Relaxed structures: Ta2Ru3

In Ta2Ru3, a fraction x of the Ta atoms was replaced by Nb. Every composition used one cell of 10 atoms with 4 of these sites, and the atoms and the lattice relaxed.

Ta2Ru3 (Fmmm), relaxed in r2SCAN (our DFT code):
{"group": "Fmmm", "cell": {"a": 4.474, "b": 4.475, "c": 15.599}, "sites": [["Ru", "4a", 0, 0, 0], ["Ru", "8i", 0, 0, 0.1887], ["Ta", "8i", 0, 0, 0.3943]]}

Ta2Ru3 (Fmmm), relaxed in PBEsol (our DFT code):
{"group": "Fmmm", "cell": {"a": 4.459, "b": 4.461, "c": 15.441}, "sites": [["Ru", "4a", 0, 0, 0], ["Ru", "8i", 0, 0, 0.1895], ["Ta", "8i", 0, 0, 0.3942]]}

Ta2Ru3 (started in Fmmm), relaxed in optB88-vdW (VASP):
{"group": "I4/mmm", "cell": {"a": 3.189, "c": 15.604}, "sites": [["Ru", "2a", 0, 0, 0], ["Ru", "4e", 0, 0, 0.1889], ["Ta", "4e", 0, 0, 0.3941]]}

Ta2Ru3 (Fmmm), relaxed in SCAN+rVV10 (VASP):
{"group": "Fmmm", "cell": {"a": 4.447, "b": 4.456, "c": 15.496}, "sites": [["Ru", "4a", 0, 0, 0], ["Ru", "8i", 0, 0, 0.1891], ["Ta", "8i", 0, 0, 0.3943]]}

Ta2Ru3 (Fmmm), relaxed in r2SCAN+D3(BJ)-ATM (our DFT code):
{"group": "Fmmm", "cell": {"a": 4.467, "b": 4.468, "c": 15.556}, "sites": [["Ru", "4b", 0, 0, 0.5], ["Ru", "8i", 0, 0, 0.3111], ["Ta", "8i", 0, 0, 0.1057]]}

Ta2Ru3 (started in Fmmm), relaxed in HSEsol+SOC (our DFT code):
{"group": "I4/mmm", "cell": {"a": 3.133, "c": 15.473}, "sites": [["Ru", "2a", 0, 0, 0], ["Ru", "4e", 0, 0, 0.1884], ["Ta", "4e", 0, 0, 0.3941]]}

Ta2Ru3 (Fmmm), relaxed in HSE06 (our DFT code):
{"group": "Fmmm", "cell": {"a": 4.457, "b": 4.458, "c": 15.613}, "sites": [["Ru", "4a", 0, 0, 0], ["Ru", "8i", 0, 0, 0.1879], ["Ta", "8i", 0, 0, 0.3942]]}

Ta2Ru3 (started in Fmmm), relaxed in LDA (SIESTA):
{"group": "I4/mmm", "cell": {"a": 3.135, "c": 15.337}, "sites": [["Ru", "2a", 0, 0, 0], ["Ru", "4e", 0, 0, 0.1897], ["Ta", "4e", 0, 0, 0.3942]]}

TaNbRu3 (Cmcm), relaxed in optB88-vdW (VASP):
{"group": "Cmcm", "cell": {"a": 4.524, "b": 15.536, "c": 4.526}, "sites": [["Nb", "4c", 0, 0.3572, 0.25], ["Ru", "4c", 0, 0.0603, 0.75], ["Ru", "4c", 0, 0.2499, 0.75], ["Ru", "4c", 0, 0.4392, 0.75], ["Ta", "4c", 0, 0.1446, 0.25]]}

TaNbRu3 (Cmcm), relaxed in SCAN+rVV10 (VASP):
{"group": "Cmcm", "cell": {"a": 4.467, "b": 15.446, "c": 4.461}, "sites": [["Nb", "4c", 0, 0.3571, 0.25], ["Ru", "4c", 0, 0.0605, 0.75], ["Ru", "4c", 0, 0.2498, 0.75], ["Ru", "4c", 0, 0.4391, 0.75], ["Ta", "4c", 0, 0.145, 0.25]]}

TaNbRu3 (Cmcm), relaxed in r2SCAN+D3(BJ)-ATM (our DFT code):
{"group": "Cmcm", "cell": {"a": 4.477, "b": 15.488, "c": 4.477}, "sites": [["Nb", "4c", 0, 0.1426, 0.25], ["Ru", "4c", 0, 0.0612, 0.75], ["Ru", "4c", 0, 0.2502, 0.75], ["Ru", "4c", 0, 0.4395, 0.75], ["Ta", "4c", 0, 0.355, 0.25]]}

TaNbRu3 (Cmcm), relaxed in HSEsol+SOC (our DFT code):
{"group": "Cmcm", "cell": {"a": 4.442, "b": 15.365, "c": 4.441}, "sites": [["Nb", "4c", 0, 0.3585, 0.25], ["Ru", "4c", 0, 0.06, 0.75], ["Ru", "4c", 0, 0.2495, 0.75], ["Ru", "4c", 0, 0.4378, 0.75], ["Ta", "4c", 0, 0.1453, 0.25]]}

TaNbRu3 (Cmcm), relaxed in HSE06 (our DFT code):
{"group": "Cmcm", "cell": {"a": 4.465, "b": 15.507, "c": 4.466}, "sites": [["Nb", "4c", 0, 0.1417, 0.25], ["Ru", "4c", 0, 0.0627, 0.75], ["Ru", "4c", 0, 0.2505, 0.75], ["Ru", "4c", 0, 0.4394, 0.75], ["Ta", "4c", 0, 0.3545, 0.25]]}

Nb2Ru3 (started in I4/mmm), relaxed in SCAN+rVV10 (VASP):
{"group": "Fmmm", "cell": {"a": 4.473, "b": 4.48, "c": 15.408}, "sites": [["Nb", "8i", 0, 0, 0.1063], ["Ru", "4b", 0, 0, 0.5], ["Ru", "8i", 0, 0, 0.3105]]}

Nb2Ru3 (I4/mmm), relaxed in r2SCAN+D3(BJ)-ATM (our DFT code):
{"group": "I4/mmm", "cell": {"a": 3.172, "c": 15.422}, "sites": [["Nb", "4e", 0, 0, 0.3934], ["Ru", "2a", 0, 0, 0], ["Ru", "4e", 0, 0, 0.1893]]}

Nb2Ru3 (started in I4/mmm), relaxed in HSEsol+SOC (our DFT code):
{"group": "Fmmm", "cell": {"a": 4.446, "b": 4.448, "c": 15.295}, "sites": [["Nb", "8i", 0, 0, 0.393], ["Ru", "4a", 0, 0, 0], ["Ru", "8i", 0, 0, 0.1888]]}

Nb2Ru3 (started in I4/mmm), relaxed in HSE06 (our DFT code):
{"group": "Fmmm", "cell": {"a": 4.471, "b": 4.473, "c": 15.423}, "sites": [["Nb", "8i", 0, 0, 0.1068], ["Ru", "4b", 0, 0, 0.5], ["Ru", "8i", 0, 0, 0.3116]]}
